Relaxed structures from a DFT study of Zn on Si's site next to interstitial O in Si (Fd-3m)

They can include metastable forms and reference structures, such as a clean host or a free molecule. Learned potentials proposed many of the starting structures, and made any amorphous part.

A periodic cell (OSi255Zn), relaxed in HSE06:
257
Lattice="-10.8781 10.8781 10.8781 10.8781 -10.8781 10.8781 10.8781 10.8781 -10.8781" pbc="T T T"
Si 9.524 9.524 -9.515
Si 8.151 8.151 -5.46
Si 10.876 10.876 -5.457
Si 5.44 5.44 -5.427
Si 14.963 4.086 -4.078
Si 6.801 6.802 -4.078
Si 12.24 6.764 -4.128
Si 9.508 9.509 -4.113
Si 6.763 12.241 -4.128
Si 4.085 14.963 -4.078
Si 4.105 4.106 -4.016
Si 10.867 8.107 -2.795
Si 8.107 10.868 -2.795
Si 5.455 2.717 -2.688
Si 10.88 2.72 -2.72
Si 16.308 2.726 -2.707
Si 8.158 5.434 -2.721
Si 2.716 5.455 -2.687
Si 13.598 5.453 -2.721
Si 5.434 8.158 -2.721
Si 2.72 10.881 -2.72
Si 5.452 13.598 -2.721
Si 2.725 16.309 -2.707
Si 12.194 9.466 -1.452
Si 9.465 12.195 -1.452
Si 9.524 1.359 -1.356
Si 14.95 1.36 -1.356
Si 12.24 4.085 -1.365
Si 9.518 6.797 -1.372
Si 1.359 9.525 -1.356
Si 6.797 9.519 -1.372
Si 4.085 12.24 -1.365
Si 1.359 14.95 -1.356
Si 4.085 1.354 -1.342
Si 1.353 4.085 -1.342
Si 6.81 4.08 -1.343
Si 4.079 6.811 -1.343
Si 10.706 10.706 -0.168
Si 0.003 0.003 0.007
Si 16.304 0.001 0.009
Si 2.715 2.716 0.007
Si 8.17 2.718 0.009
Si 13.595 2.725 -0.002
Si 5.427 5.428 0.004
Si 10.879 5.445 -0.006
Si 8.13 8.13 -0.008
Si 2.718 8.17 0.009
Si 5.445 10.879 -0.006
Si 2.725 13.595 -0.002
Si 0 16.305 0.009
Si 12.237 1.36 1.349
Si 1.359 12.238 1.349
Si 1.359 1.359 1.366
Si 6.807 1.355 1.361
Si 17.667 1.364 1.361
Si 4.072 4.073 1.363
Si 9.529 4.084 1.361
Si 14.949 4.091 1.358
Si 1.354 6.807 1.361
Si 6.781 6.782 1.356
Si 12.231 6.811 1.357
Si 4.083 9.529 1.361
Si 9.471 9.471 1.362
Si 6.81 12.231 1.357
Si 4.09 14.95 1.358
Si 1.364 17.668 1.361
Si 2.732 -0.014 2.713
Si 8.167 -0.009 2.717
Si 13.582 -0.003 2.713
Si 19.031 0.003 2.715
Si -0.014 2.733 2.713
Si 5.443 2.716 2.715
Si 10.892 2.722 2.713
Si 16.307 2.728 2.716
Si 2.716 5.443 2.715
Si 8.161 5.441 2.714
Si 13.59 5.451 2.718
Si -0.009 8.168 2.717
Si 5.441 8.162 2.714
Si 10.866 8.155 2.724
Si 2.722 10.892 2.713
Si 8.154 10.866 2.724
Si -0.004 13.583 2.713
Si 5.451 13.591 2.718
Si 2.727 16.307 2.717
Si 0.003 19.032 2.715
Si 14.961 -4.078 4.088
Si 1.364 -1.365 4.07
Si 6.808 -1.374 4.072
Si 12.233 -1.365 4.082
Si 17.668 -1.36 4.067
Si -1.365 1.364 4.07
Si 4.083 1.355 4.07
Si 9.536 1.356 4.062
Si 14.938 1.363 4.062
Si 1.354 4.084 4.07
Si 6.806 4.079 4.067
Si 12.242 4.084 4.082
Si -1.375 6.808 4.072
Si 4.079 6.807 4.067
Si 9.514 6.797 4.088
Si 1.356 9.537 4.062
Si 6.796 9.514 4.088
Si -1.366 12.233 4.082
Si 4.084 12.242 4.082
Si 1.362 14.938 4.062
Si -4.078 14.961 4.088
Si -1.361 17.668 4.067
Si 12.181 9.48 4.165
Si 9.48 12.182 4.165
Si 2.727 -2.726 5.424
Si 8.162 -2.735 5.432
Si 13.594 -2.72 5.444
Si 5.444 -0.009 5.424
Si 10.875 -0.003 5.442
Si 16.29 -0.002 5.41
Si -2.726 2.728 5.424
Si 2.72 2.721 5.421
Si 8.184 2.721 5.41
Si 13.599 2.722 5.442
Si -0.009 5.445 5.425
Si 5.446 5.446 5.418
Si 10.88 5.439 5.444
Si -2.736 8.163 5.432
Si 2.72 8.185 5.41
Si -0.004 10.875 5.442
Si 5.438 10.88 5.444
Si -2.72 13.595 5.444
Si 2.722 13.6 5.442
Si -0.002 16.291 5.41
Si 10.877 -5.424 5.474
Si 13.597 8.143 5.474
Si 8.156 8.157 5.451
Si 10.844 10.845 5.529
Si -5.424 10.878 5.474
Si 8.142 13.597 5.474
Si 9.517 -6.798 6.818
Si 6.795 -4.077 6.802
Si 12.24 -4.068 6.823
Si 4.074 -1.356 6.79
Si 9.511 -1.366 6.8
Si 14.954 -1.358 6.796
Si 1.359 1.359 6.776
Si 6.833 1.357 6.75
Si 12.237 1.359 6.798
Si -1.356 4.075 6.79
Si 4.088 4.088 6.765
Si 9.521 4.077 6.796
Si -4.077 6.796 6.802
Si 1.356 6.834 6.75
Si 6.795 6.795 6.8
Si 12.234 6.787 6.823
Si -6.798 9.517 6.817
Si -1.367 9.511 6.8
Si 4.077 9.521 6.796
Si -4.068 12.241 6.823
Si 1.359 12.238 6.798
Si 6.787 12.234 6.823
Si -1.358 14.954 6.796
Si 9.491 9.491 6.862
Si 2.711 0.008 8.145
Si 0.007 2.711 8.145
Si 5.489 2.729 8.083
Si 2.729 5.49 8.083
Si 10.874 -8.155 8.18
Si 8.151 -5.433 8.167
Si 5.429 -2.71 8.157
Si 10.871 -2.711 8.171
Si 8.144 -0.001 8.157
Si 10.876 2.717 8.158
Si -2.711 5.429 8.157
Si 8.162 5.439 8.157
Si -0.001 8.144 8.157
Si 10.88 8.142 8.191
Si -5.433 8.152 8.167
Si 5.438 8.163 8.157
Si -8.156 10.874 8.18
Si -2.712 10.872 8.171
Si 2.716 10.877 8.158
Si 8.142 10.88 8.191
Si 4.131 1.402 9.426
Si 1.402 4.131 9.426
Si 9.511 -9.513 9.536
Si 6.786 -6.784 9.529
Si 9.502 -4.067 9.529
Si 4.059 -4.044 9.531
Si 6.763 -1.34 9.531
Si 9.511 1.357 9.513
Si -4.045 4.059 9.531
Si 6.799 4.079 9.506
Si -6.784 6.786 9.528
Si -1.341 6.763 9.531
Si 4.078 6.8 9.506
Si 9.517 6.786 9.535
Si -9.513 9.512 9.536
Si -4.068 9.503 9.528
Si 1.356 9.512 9.513
Si 6.786 9.518 9.535
Si 2.891 2.891 10.71
Si 8.146 -8.146 10.886
Si 5.418 -5.413 10.879
Si 10.865 -5.427 10.886
Si 2.674 -2.67 10.875
Si 8.132 -2.7 10.879
Si 5.388 0.044 10.875
Si 10.872 0.002 10.876
Si -2.67 2.674 10.875
Si 8.151 2.718 10.872
Si -5.414 5.419 10.879
Si 0.044 5.389 10.875
Si 5.467 5.467 10.871
Si -8.147 8.146 10.886
Si -2.7 8.133 10.879
Si 2.717 8.152 10.872
Si 8.169 8.17 10.882
Si -5.428 10.865 10.886
Si 0.001 10.872 10.876
Zn 1.359 1.36 11.411
Si 9.489 -6.771 12.244
Si 6.725 -4.006 12.243
Si 9.506 -1.353 12.236
Si 6.786 1.366 12.235
Si 4.125 4.126 12.24
Si 9.513 4.068 12.239
Si -4.007 6.725 12.243
Si 1.365 6.786 12.235
Si 6.815 6.815 12.234
Si -6.771 9.489 12.243
Si -1.353 9.507 12.236
Si 4.067 9.513 12.239
Si 3.883 -1.165 12.255
Si -1.165 3.884 12.255
O 1.359 1.36 13.456
Si 8.11 -5.392 13.589
Si 5.322 -2.604 13.581
Si 8.145 0.006 13.596
Si 5.442 2.731 13.602
Si -2.604 5.323 13.581
Si 2.731 5.442 13.602
Si 8.156 5.435 13.592
Si -5.392 8.111 13.589
Si 0.006 8.146 13.596
Si 5.435 8.156 13.592
Si 2.545 0.173 13.851
Si 0.173 2.546 13.851
Si 6.788 -6.785 14.95
Si 4.065 -4.056 14.952
Si 6.775 -1.347 14.952
Si 4.116 1.415 15.043
Si -4.057 4.066 14.952
Si 1.415 4.117 15.043
Si -6.785 6.789 14.95
Si -1.347 6.775 14.952
Si 5.434 -5.424 16.31
Si -5.424 5.434 16.31
Si 2.752 2.752 16.407
Si 1.359 1.359 17.709

A periodic cell (OSi255Zn, charge -1, net moment 1 μB), relaxed in HSE06:
257
Lattice="-10.8781 10.8781 10.8781 10.8781 -10.8781 10.8781 10.8781 10.8781 -10.8781" pbc="T T T"
Si 10.887 8.17 -8.161
Si 9.528 6.815 -6.804
Si 8.131 8.158 -5.465
Si 9.519 4.079 -4.079
Si 6.786 6.8 -4.086
Si 12.225 6.793 -4.095
Si 9.471 9.523 -4.118
Si 6.785 12.241 -4.091
Si 10.804 8.138 -2.787
Si 5.433 2.719 -2.72
Si 16.32 2.727 -2.716
Si 2.722 5.442 -2.717
Si 8.139 5.43 -2.729
Si 13.58 5.421 -2.738
Si 5.436 8.161 -2.719
Si 2.721 10.88 -2.723
Si 8.138 10.884 -2.734
Si 5.435 13.602 -2.725
Si 2.718 16.306 -2.708
Si 14.961 1.364 -1.358
Si 6.786 4.073 -1.359
Si 12.225 4.064 -1.366
Si 4.078 6.801 -1.358
Si 9.488 6.787 -1.372
Si 14.929 6.78 -1.379
Si 1.363 9.516 -1.364
Si 6.795 9.519 -1.362
Si 12.125 9.505 -1.45
Si 4.081 12.239 -1.362
Si 9.497 12.234 -1.373
Si 1.365 14.95 -1.352
Si 6.795 14.958 -1.361
Si 9.528 1.355 -1.344
Si 13.353 8.016 -0.143
Si 10.887 -0.002 0.012
Si 16.314 0.001 0.006
Si 2.718 2.718 -0.004
Si 8.131 2.693 -0.001
Si 13.596 2.72 0
Si 0.003 5.436 -0.005
Si 5.436 5.44 0.002
Si 10.804 5.372 -0.021
Si 2.722 8.16 0.001
Si 8.155 8.161 0.002
Si 0.007 10.878 -0.003
Si 5.44 10.881 0
Si 10.857 10.891 -0.02
Si 2.724 13.594 0.005
Si 0.02 16.335 -0.002
Si 12.125 6.709 1.346
Si 4.074 -1.359 1.36
Si 9.519 -1.363 1.363
Si 14.952 -1.359 1.361
Si 20.397 -1.356 1.356
Si 6.782 1.341 1.362
Si 1.359 1.36 1.357
Si 12.239 1.362 1.366
Si 17.68 1.364 1.357
Si 9.471 4.04 1.364
Si -1.355 4.079 1.36
Si 4.077 4.075 1.359
Si 14.953 4.083 1.359
Si 1.363 6.795 1.357
Si 6.795 6.797 1.36
Si -1.349 9.523 1.364
Si 4.082 9.518 1.36
Si 9.524 9.515 1.357
Si 1.366 12.235 1.36
Si 6.802 12.238 1.361
Si -1.326 14.988 1.363
Si 4.084 14.959 1.361
Si 1.373 17.689 1.36
Si 5.435 -2.713 2.721
Si 2.718 0.003 2.72
Si 8.158 -0.002 2.722
Si 13.596 0 2.722
Si 19.036 0.002 2.717
Si 0.002 2.719 2.719
Si 5.43 2.711 2.721
Si 10.876 2.723 2.721
Si 16.318 2.724 2.715
Si -2.714 5.438 2.718
Si 2.721 5.436 2.721
Si 8.138 5.424 2.725
Si 13.593 5.455 2.703
Si 10.857 8.139 2.732
Si 0.007 8.156 2.719
Si 5.44 8.159 2.722
Si -2.688 10.892 2.733
Si 2.724 10.877 2.718
Si 8.164 10.876 2.717
Si 0.013 13.603 2.718
Si 5.443 13.6 2.721
Si -2.699 16.34 2.717
Si 2.726 16.322 2.719
Si 4.083 -4.077 4.083
Si 1.361 -1.353 4.082
Si 6.802 -1.363 4.084
Si 12.237 -1.362 4.079
Si 17.66 -1.357 4.061
Si -1.36 1.362 4.079
Si 4.076 1.354 4.084
Si 9.519 1.36 4.081
Si 14.954 1.365 4.074
Si 1.365 4.074 4.082
Si 6.785 4.068 4.083
Si 12.24 4.093 4.076
Si -1.348 6.794 4.081
Si 4.081 6.797 4.08
Si 9.497 6.785 4.075
Si 1.366 9.519 4.076
Si 6.802 9.52 4.079
Si 12.232 9.473 4.082
Si -1.338 12.249 4.09
Si 4.084 12.236 4.077
Si -4.049 14.991 4.082
Si 1.368 14.958 4.076
Si -3.99 9.537 4.158
Si 5.442 -5.435 5.447
Si 16.311 -5.439 5.438
Si 2.718 -2.72 5.44
Si 8.161 -2.724 5.444
Si 13.596 -2.723 5.437
Si -0.002 0.002 5.442
Si 5.44 -0.004 5.443
Si 10.88 0 5.438
Si 16.308 0.002 5.43
Si -2.723 2.723 5.436
Si 2.719 2.714 5.446
Si 8.155 2.717 5.442
Si 13.597 2.727 5.433
Si 0.007 5.435 5.44
Si 5.435 5.434 5.444
Si 10.874 5.444 5.44
Si 2.724 8.163 5.435
Si 8.153 8.155 5.442
Si 10.873 10.831 5.428
Si 0.013 10.876 5.444
Si 5.443 10.88 5.441
Si -2.715 13.601 5.442
Si 2.723 13.593 5.434
Si -0.003 16.312 5.427
Si 13.569 8.149 5.455
Si -2.664 8.152 5.483
Si -5.39 10.889 5.48
Si 14.948 -6.799 6.798
Si 6.796 -4.071 6.814
Si 12.237 -4.088 6.793
Si 4.075 -1.36 6.802
Si 9.523 -1.36 6.798
Si 14.955 -1.36 6.795
Si 1.362 1.357 6.812
Si 6.797 1.357 6.804
Si 12.243 1.363 6.793
Si -1.359 4.078 6.798
Si 4.079 4.076 6.805
Si 9.519 4.079 6.797
Si 14.957 4.086 6.795
Si -4.078 6.8 6.797
Si 1.365 6.807 6.791
Si 6.795 6.798 6.8
Si 12.241 6.783 6.817
Si -1.325 9.521 6.83
Si 4.084 9.519 6.8
Si 9.502 9.523 6.808
Si -4.049 12.241 6.832
Si 1.368 12.234 6.8
Si 6.803 12.244 6.8
Si 4.077 14.951 6.792
Si 2.718 5.451 8.147
Si 8.163 -5.439 8.159
Si 5.428 -2.71 8.176
Si 10.881 -2.724 8.155
Si 2.715 -0.016 8.174
Si 8.164 -0.002 8.157
Si -0.004 2.721 8.163
Si 5.431 2.708 8.168
Si 10.885 2.72 8.154
Si -2.721 5.439 8.158
Si 8.157 5.438 8.158
Si -5.441 8.162 8.152
Si 0.021 8.157 8.176
Si 5.438 8.157 8.162
Si 10.872 8.158 8.155
Si -2.699 10.876 8.181
Si 2.726 10.878 8.163
Si 8.147 10.878 8.168
Si -0.003 13.586 8.153
Si 6.796 -6.783 9.527
Si 12.237 -6.804 9.509
Si 9.52 -4.077 9.52
Si 6.806 -1.348 9.531
Si 4.069 1.362 9.545
Si 9.53 1.362 9.513
Si 1.363 4.098 9.502
Si 6.8 4.078 9.519
Si -6.798 6.8 9.516
Si -1.359 6.799 9.52
Si 4.08 6.796 9.519
Si 9.519 6.801 9.518
Si -4.08 9.515 9.518
Si 1.373 9.519 9.531
Si 6.792 9.521 9.525
Si -6.805 12.233 9.513
Si 8.161 -8.153 10.873
Si 5.428 -5.421 10.887
Si 8.165 -2.713 10.884
Si 5.548 0.106 10.895
Si -2.725 2.723 10.874
Si 2.691 2.736 10.868
Si 8.214 2.763 10.871
Si -5.44 5.443 10.877
Si -0.006 5.436 10.877
Si 5.437 5.433 10.881
Si -8.156 8.165 10.872
Si -2.721 8.159 10.879
Si 2.722 8.153 10.884
Si 8.157 8.16 10.878
Si -5.449 10.87 10.874
O 3.202 -1.838 11.763
Si 6.806 -4.067 12.249
Si 1.354 1.363 12.193
Si -1.377 4.089 12.242
Si 4.079 4.068 12.236
Si -4.086 6.806 12.24
Si 1.358 6.792 12.239
Si 6.798 6.799 12.234
Si 6.888 1.439 12.256
Si 4.393 -1.056 12.541
Si -0.005 2.709 13.55
Si 5.488 2.761 13.608
Si -2.731 5.449 13.597
Si 2.718 5.427 13.595
Si -0.001 8.153 13.6
Si 5.429 8.154 13.589
Si 5.549 -2.702 13.704
Zn 2.611 0.162 13.759
Si -1.339 1.35 14.947
Si 1.364 4.045 14.937
Si 6.797 -6.794 14.955
Si 4.069 -4.052 14.959
Si 4.209 1.388 14.985
Si -4.076 4.081 14.963
Si -1.357 6.79 14.961
Si 4.073 6.793 14.952
Si 5.431 -5.429 16.305
Si -2.707 2.71 16.307
Si 2.75 2.701 16.298
Si 0.013 5.418 16.305
Si 1.364 1.339 17.642
Si 4.079 -1.361 17.665
Si -1.356 4.075 17.672
Si 2.718 -0.002 19.025
Si 0.013 2.707 19.015
Si 1.358 -1.358 20.389
Si -1.357 1.364 20.388
Si -0.001 0.003 21.75

A periodic cell (OSi255Zn, charge -2), relaxed in HSE06:
257
Lattice="-10.8781 10.8781 10.8781 10.8781 -10.8781 10.8781 10.8781 10.8781 -10.8781" pbc="T T T"
Si 9.519 9.519 -9.519
Si 10.884 8.167 -8.157
Si 8.158 10.875 -8.154
Si 9.525 6.808 -6.805
Si 14.949 6.804 -6.802
Si 6.798 9.513 -6.796
Si 8.158 8.153 -5.435
Si 13.592 8.16 -5.438
Si 5.439 10.877 -5.439
Si 6.788 6.783 -4.09
Si 12.23 6.795 -4.084
Si 4.079 9.515 -4.08
Si 9.517 9.514 -4.076
Si 6.795 12.239 -4.081
Si 13.588 5.372 -2.788
Si 8.157 5.437 -2.722
Si 2.729 5.458 -2.702
Si 5.441 8.154 -2.722
Si 10.885 8.166 -2.708
Si 2.721 10.879 -2.722
Si 8.155 10.881 -2.722
Si 5.436 13.604 -2.723
Si 14.991 6.682 -1.477
Si 9.525 1.354 -1.351
Si 14.949 1.358 -1.355
Si 1.36 4.087 -1.357
Si 6.788 4.069 -1.376
Si 12.23 4.075 -1.364
Si 17.687 4.061 -1.365
Si 9.518 6.799 -1.36
Si 1.36 9.524 -1.357
Si 6.799 9.516 -1.363
Si 4.079 12.24 -1.362
Si 9.525 12.222 -1.359
Si 4.082 17.667 -1.351
Si 20.385 1.358 -1.344
Si 4.076 6.813 -1.346
Si 13.658 8.011 -0.148
Si 10.884 0.002 0.007
Si 16.301 0 0.016
Si 2.722 2.719 -0.007
Si 8.158 2.724 -0.007
Si 13.592 2.721 0.001
Si 19.034 2.708 0.012
Si 0.006 5.438 0.004
Si 5.441 5.438 -0.006
Si 16.332 5.414 -0.014
Si 10.885 5.451 0.006
Si 2.72 8.167 0.008
Si 8.162 8.163 0.004
Si 5.44 10.878 -0.003
Si 2.716 13.599 -0.003
Si -0.001 16.319 0.001
Si 5.436 16.31 0.006
Si 12.265 6.817 1.347
Si 9.519 -1.359 1.36
Si 14.951 -1.365 1.37
Si 4.073 -1.349 1.353
Si 1.364 1.359 1.355
Si 6.798 1.363 1.354
Si 12.239 1.361 1.368
Si 17.669 1.358 1.371
Si -1.346 4.065 1.361
Si 4.079 4.08 1.356
Si 9.517 4.083 1.355
Si 14.958 4.079 1.357
Si 1.36 6.803 1.364
Si 6.799 6.796 1.356
Si -1.365 9.525 1.365
Si 4.08 9.521 1.361
Si 9.522 9.523 1.363
Si 1.355 12.24 1.359
Si 6.801 12.237 1.358
Si 4.076 14.953 1.363
Si 1.36 17.682 1.356
Si 5.423 -2.702 2.718
Si 2.72 0.006 2.719
Si 8.158 0.005 2.716
Si 13.598 0 2.725
Si 0.009 2.71 2.721
Si 5.439 2.72 2.718
Si 10.876 2.726 2.72
Si 16.315 2.723 2.724
Si -2.696 5.416 2.719
Si 2.721 5.438 2.72
Si 8.155 5.438 2.722
Si 13.603 5.447 2.715
Si -0.003 8.158 2.72
Si 5.44 8.157 2.719
Si 10.89 8.176 2.728
Si 2.714 10.872 2.713
Si 8.161 10.884 2.725
Si -0.009 13.597 2.718
Si 5.437 13.593 2.716
Si -2.712 16.325 2.729
Si 2.715 16.318 2.717
Si 9.507 -4.062 4.077
Si 1.361 -1.351 4.08
Si 12.242 -1.364 4.077
Si 6.791 -1.348 4.077
Si -1.362 1.361 4.082
Si 4.08 1.363 4.08
Si 9.516 1.364 4.08
Si 14.958 1.361 4.082
Si 1.368 4.072 4.082
Si 6.795 4.079 4.079
Si 12.24 4.088 4.075
Si -1.347 6.785 4.084
Si 4.079 6.798 4.081
Si 9.525 6.8 4.063
Si -4.068 9.516 4.109
Si 1.355 9.518 4.081
Si 6.801 9.517 4.077
Si -1.37 12.238 4.079
Si 4.079 12.223 4.063
Si 9.494 12.259 4.099
Si 1.354 14.956 4.075
Si 6.788 14.964 4.075
Si 12.113 9.574 4.173
Si 10.861 -5.413 5.441
Si 8.156 -2.706 5.427
Si 13.601 -2.725 5.438
Si -0.002 0.002 5.445
Si 5.436 0.006 5.441
Si 10.887 0.003 5.429
Si -2.724 2.725 5.441
Si 2.723 2.716 5.445
Si 8.154 2.722 5.444
Si 13.601 2.727 5.434
Si 0.009 5.428 5.441
Si 5.436 5.436 5.444
Si 10.881 5.449 5.436
Si -2.705 8.148 5.433
Si 2.716 8.157 5.439
Si 8.163 8.158 5.436
Si -0.009 10.878 5.438
Si 5.437 10.876 5.434
Si -2.745 13.591 5.432
Si 2.712 13.571 5.411
Si -0.009 16.315 5.437
Si 5.431 16.317 5.43
Si 10.8 10.917 5.533
Si 8.137 13.611 5.451
Si 9.519 -6.794 6.803
Si 14.916 -6.792 6.805
Si 6.809 -4.084 6.779
Si 12.238 -4.075 6.806
Si 4.08 -1.362 6.798
Si 9.532 -1.358 6.783
Si 1.362 1.356 6.807
Si 6.792 1.364 6.808
Si 12.246 1.363 6.791
Si -1.357 4.076 6.805
Si 4.079 4.076 6.809
Si 9.521 4.086 6.795
Si 14.957 4.09 6.795
Si -4.08 6.807 6.8
Si 1.36 6.795 6.803
Si 6.8 6.8 6.795
Si 12.247 6.817 6.785
Si -6.771 9.523 6.8
Si -1.362 9.516 6.803
Si 4.076 9.522 6.794
Si 9.47 9.524 6.844
Si -4.084 12.197 6.788
Si 1.354 12.234 6.796
Si 6.788 12.235 6.804
Si -1.374 14.948 6.788
Si 4.078 14.915 6.756
Si 5.454 -2.733 8.133
Si 8.182 0 8.135
Si 10.887 2.722 8.147
Si -5.445 13.592 8.128
Si 10.861 -8.156 8.184
Si 8.16 -5.44 8.157
Si 10.884 -2.714 8.157
Si 2.725 -0.004 8.166
Si 0.003 2.717 8.167
Si 5.427 2.715 8.182
Si -2.723 5.441 8.157
Si 2.715 5.436 8.167
Si 8.155 5.438 8.16
Si 13.593 5.448 8.155
Si -5.452 8.151 8.168
Si -0.001 8.16 8.159
Si 5.436 8.165 8.151
Si 10.876 8.163 8.158
Si -2.712 10.888 8.166
Si 2.715 10.877 8.158
Si 8.124 10.88 8.193
Si -0.009 13.596 8.156
Si 5.431 13.589 8.157
Si 9.528 -4.082 9.515
Si 1.387 -1.372 9.536
Si 6.837 -1.372 9.48
Si 9.531 1.365 9.504
Si -4.078 4.076 9.519
Si 1.369 4.066 9.536
Si 6.798 4.082 9.525
Si 12.238 4.085 9.514
Si -1.36 6.799 9.52
Si 4.082 6.808 9.507
Si 9.518 6.801 9.518
Si -4.08 9.52 9.512
Si 1.36 9.516 9.523
Si 6.776 9.517 9.539
Si -6.799 12.241 9.504
Si 4.068 1.349 9.55
Si 5.515 -0.001 10.838
Si 8.174 -2.725 10.872
Si 0.012 0.009 10.895
Si 10.875 0.002 10.877
Si -2.715 2.718 10.877
Si 2.705 2.713 10.93
Si 8.173 2.714 10.866
Si -0.003 5.439 10.881
Si 5.426 5.45 10.87
Si -8.159 8.161 10.873
Si -2.724 8.164 10.876
Si 2.719 8.154 10.88
Si 8.154 8.157 10.883
Si -10.876 10.874 10.876
Si -5.441 10.884 10.869
Si 4.256 -1.597 12
Si 6.837 -4.117 12.225
Si 6.81 1.391 12.235
Si -1.409 4.126 12.243
Si 4.107 4.081 12.242
Si 9.516 4.084 12.235
Si -4.102 6.821 12.236
Si 1.367 6.789 12.244
Si 6.798 6.793 12.238
Si 1.235 1.454 12.293
O 2.981 -0.897 12.698
Si 5.515 -2.759 13.596
Si 8.144 0.002 13.598
Si 5.431 2.709 13.59
Si -0.078 2.814 13.635
Si 2.718 5.42 13.604
Si -2.754 5.475 13.598
Si 0.002 8.157 13.592
Si 5.437 8.151 13.602
Si 2.483 0.216 13.813
Si 4.068 -4.047 14.946
Si 6.794 4.069 14.916
Si 6.792 -6.789 14.961
Zn 4.091 1.394 14.991
Si 1.347 4.101 15.003
Si 4.079 6.785 14.959
Si 5.427 -5.415 16.312
Si 2.705 -2.667 16.31
Si 5.431 -0.007 16.306
Si 2.703 2.734 16.331
Si 5.433 5.409 16.311
Si 1.347 1.406 17.698
Si 2.718 0.007 19.016
Si 1.367 -1.352 20.386
